Monoclinic Sr4Te2BrCl3 from first principles

This crystal was derived from Sr2TeBr2 (P-3m1; itself a constructed crystal) by replacing 75% of the Br by Cl in an ordered pattern.

r2SCAN+D3(BJ): meta-GGA DFT, gave the structure
HSE06+D3(BJ): hybrid DFT, relaxed for itself
rVV10: plane-wave DFT, relaxed for itself

Computing times, on virtual CPUs of a shared AMD EPYC server
Method | k-points | One run
r2SCAN+D3(BJ) | 6×6×6 | 4.4 min on 1 CPU
rVV10 | 6×6×6 | 3.3 min on 1 CPU
r2SCAN+rVV10 | 6×6×6 | 2.2 min on 1 CPU
DD-RSH-CAM | 3×3×3 | 94 s on 2 CPUs
HSE06+D3(BJ) | 3×3×3 | 97 s on 2 CPUs
One run is the wall time to compute the 10-atom cell from scratch, at fixed geometry with those k-points, plus any analysis of its bands, orbitals and charges, which differs between methods. One run of DD-RSH-CAM leaves out the run for its permittivity. Semilocal runs correct the energies, forces and stresses of HSE06+D3(BJ) for a coarse k-mesh, and a single run's time leaves them out.

Spin-orbit coupling is left out of the properties listed below, though the crystal holds Te. The formation energy's elemental references include the Br2 molecule. HSE06+D3(BJ): In tests on layered crystals, this functional made a layer's own lattice about 1% too small, and put the layers about 3% too close. The HSE06+D3(BJ) k-mesh is coarse, which can put its gap about 0.05 eV off.

The crystal is monoclinic (Cm). Its primitive cell in fractional coordinates:
a, b, c = 4.8, 8.323, 9.438 Å; α, β, γ = 116.18°, 104.73°, 90°
Cl 0.6855 0.0158 0.3709
Cl 0.1844 0.5208 0.3689
Cl 0.3133 0.9792 0.6266
Br 0.8118 0.4785 0.6236
Sr 0.8815 0.2077 0.7631
Sr 0.3846 0.7251 0.7691
Sr 0.1199 0.7848 0.2399
Sr 0.6178 0.287 0.2357
Te 0.0018 0.0021 0.0036
Te 0.4993 0.4991 0.9986

Band gap (eV): r2SCAN+D3(BJ) gives 3.39, HSE06+D3(BJ) gives 3.80, rVV10 gives 2.83
Formation energy (eV/atom): r2SCAN+D3(BJ) gives −2.518, HSE06+D3(BJ) gives −2.455, rVV10 gives −2.298
Volume per atom (Å³): r2SCAN+D3(BJ) gives 32.45, HSE06+D3(BJ) gives 31.35, rVV10 gives 33.01
Bulk modulus (GPa): HSE06+D3(BJ) gives 37

In r2SCAN+D3(BJ) the valence edge is mainly Te p.

At 0 K, r2SCAN+D3(BJ) finds no imaginary vibration at the zone centre. Its r2SCAN+D3(BJ) energy of mixing from Sr2TeBr2 and Sr2TeCl2 in the P-3m1 structure is +5 meV/atom.